Relaxed structures from a DFT study of Ir on Ti's site in TiSi2 (Fddd)

They can include metastable forms and reference structures, such as a clean host or a free molecule. Learned potentials proposed many of the starting structures, and made any amorphous part.

A periodic cell (IrSi64Ti31), relaxed in PBEsol:
96
Lattice="0 8.1787 -8.4994 0 -8.1787 -8.4994 -9.5211 8.1787 0" pbc="T T T"
Si -1.191 -0.694 -14.876
Ti -1.191 2.047 -14.876
Si -3.577 3.391 -14.874
Si -5.949 4.812 -14.875
Ti -8.339 6.136 -14.88
Si -8.327 8.88 -14.874
Si -2.391 1.341 -12.756
Ti -7.16 4.075 -12.761
Si -4.769 5.429 -12.755
Si -7.134 6.842 -12.755
Si -7.145 9.515 -12.75
Si -9.512 10.931 -12.756
Si -0.001 -2.767 -12.743
Si -2.383 -1.329 -12.743
Ti 0 -0.003 -12.747
Si -4.759 2.756 -12.75
Ti -2.383 4.096 -12.747
Si -1.201 -4.803 -10.625
Ti -1.195 -2.043 -10.626
Si -3.572 -0.704 -10.631
Si -5.952 0.701 -10.626
Si -1.201 0.717 -10.627
Ti -8.341 2.045 -10.634
Ti -3.562 2.045 -10.618
Si -5.952 3.382 -10.626
Si -1.182 3.376 -10.627
Si -8.327 4.804 -10.626
Si -3.576 4.804 -10.626
Ti -5.952 6.136 -10.626
Ti -1.188 6.136 -10.626
Si -8.327 7.468 -10.626
Si -3.576 7.468 -10.626
Si -5.952 8.889 -10.626
Ti -8.341 10.226 -10.618
Si -8.332 12.976 -10.631
Si -2.391 -5.426 -8.496
Ti 0 -4.082 -8.504
Si -2.383 -2.757 -8.509
Si -4.758 -1.34 -8.506
Si -0.001 -1.319 -8.509
Ti -7.137 0.001 -8.501
Ti -2.376 -0.009 -8.502
Si -9.512 1.341 -8.496
Si -4.766 1.349 -8.512
Si -7.145 2.756 -8.502
Si -2.396 2.807 -8.477
Ti -4.744 4.075 -8.491
Ti -0.006 4.102 -8.502
Si -7.134 5.429 -8.496
Si -2.381 5.412 -8.509
Si -4.769 6.842 -8.496
Si 0 6.85 -8.509
Ti -7.16 8.197 -8.491
Ti -2.383 8.175 -8.505
Si -9.507 9.465 -8.477
Si -4.759 9.515 -8.502
Si -7.138 10.923 -8.512
Si -7.145 13.612 -8.506
Si -1.191 -3.392 -6.376
Ti -3.564 -2.043 -6.381
Si -1.191 -0.771 -6.376
Si -5.955 -0.719 -6.375
Si -3.624 0.667 -6.404
Ti -5.94 2.046 -6.376
Ir -1.191 2.047 -6.376
Si -8.327 3.391 -6.378
Si -5.955 4.812 -6.377
Si -1.191 4.865 -6.376
Ti -8.339 6.136 -6.372
Ti -3.564 6.136 -6.372
Si -5.949 7.46 -6.377
Si -3.577 8.88 -6.378
Ti -5.963 10.225 -6.376
Si -8.28 11.604 -6.404
Si -3.624 3.425 -6.348
Si -8.28 8.846 -6.349
Ti -4.744 0.018 -4.261
Ti -0.006 -0.009 -4.25
Si -2.396 1.286 -4.275
Ti -7.137 4.092 -4.252
Ti -2.376 4.102 -4.25
Ti -4.766 8.18 -4.252
Si -9.507 10.986 -4.275
Si 0 -2.757 -4.243
Si -2.381 -1.319 -4.243
Si -4.766 2.744 -4.241
Si -4.758 5.433 -4.246
Si -7.145 6.839 -4.246
Si -7.137 9.528 -4.241
Si -1.182 0.717 -2.126
Ti -3.562 2.048 -2.134
Si -5.952 3.392 -2.126
Si -3.571 4.797 -2.122
Ti -5.952 6.136 -2.127
Si -8.332 7.474 -2.122
Ti -4.766 4.092 -0.001
